Computed properties of Pb4O2F2IBr (Cmm2)

This crystal was modelled from Pb2OClI (Cmme; itself a constructed crystal) by replacing Cl by F, then replacing 50% of the I by Br in an ordered pattern.

Method
The geometry is from HSE06 (our DFT code, 420 eV cutoff) under symmetry constraints. Values from r2SCAN (our DFT code), the machine-learned potential SevenNet-0+D3(BJ) and MS1 (VASP) follow a separate relaxation.

Computing times, on virtual CPUs of a shared AMD EPYC server
Method | k-points | One run
HSE06 (our DFT code) | 5×5×4 | 87 s on 4 CPUs
r2SCAN (our DFT code) | 5×5×4 | 87 s on 1 CPU
MS1 (VASP) | 5×5×4 | not given
r2SCAN+rVV10 (our DFT code) | 5×5×4 | 96 s on 2 CPUs
HSEsol (our DFT code) | 3×3×3 | 82 s on 1 CPU
SevenNet-0+D3(BJ) | n/a | under 1 s on 1 CPU
One run is the wall time to compute the 10-atom cell from scratch, at fixed geometry with those k-points, plus any analysis of its bands, orbitals and charges, which differs between methods. Semilocal runs correct the energies, forces and stresses of HSEsol (our DFT code) for a coarse k-mesh, and a single run's time leaves them out.

Spin-orbit coupling is left out of the properties listed below, though the crystal holds I and Pb. The formation energy's elemental references include the Br2 molecule and the I2 molecule. MS1 is a meta-GGA “made simple”, with one fitted parameter. MS1 typically makes a semiconductor's gap 0.6 eV too narrow.

Structure
The crystal is orthorhombic (Cmm2). Its primitive cell in fractional coordinates:
a, b, c = 7.349, 7.349, 5.93 Å; α, β, γ = 90°, 90°, 132.78°
O 0.75 0.75 0.9952
O 0.25 0.25 0.9952
F 0.75 0.75 0.4993
F 0.25 0.25 0.4993
Br 0.25 0.75 0.7845
I 0.75 0.25 0.2452
Pb 0.4064 0.5936 0.2132
Pb 0.5936 0.4064 0.7775
Pb 0.0936 0.9064 0.2132
Pb 0.9064 0.0936 0.7775

Properties
Property | HSE06 | r2SCAN | SevenNet-0+D3(BJ) | MS1
Band gap (eV) | 3.12 | 2.58 | n/a | 2.46
Formation energy (eV/atom) | −1.495 | −1.676 | −1.583 | −1.428
Volume per atom (Å³) | 23.51 | 23.17 | 22.65 | 23.59
Bulk modulus (GPa) | n/a | n/a | 32 | n/a
Harmonic-mean electron mass (m_e) | n/a | 0.336 | n/a | 0.340
Harmonic-mean hole mass (m_e) | n/a | 1.37 | n/a | 1.43

In HSE06 the gap is indirect.

Stability
At 0 K, HSE06 finds no imaginary vibration at the zone centre. Its HSE06 energy of mixing from Pb2OFI and Pb2OFBr in the Cmme structure is +3 meV/atom.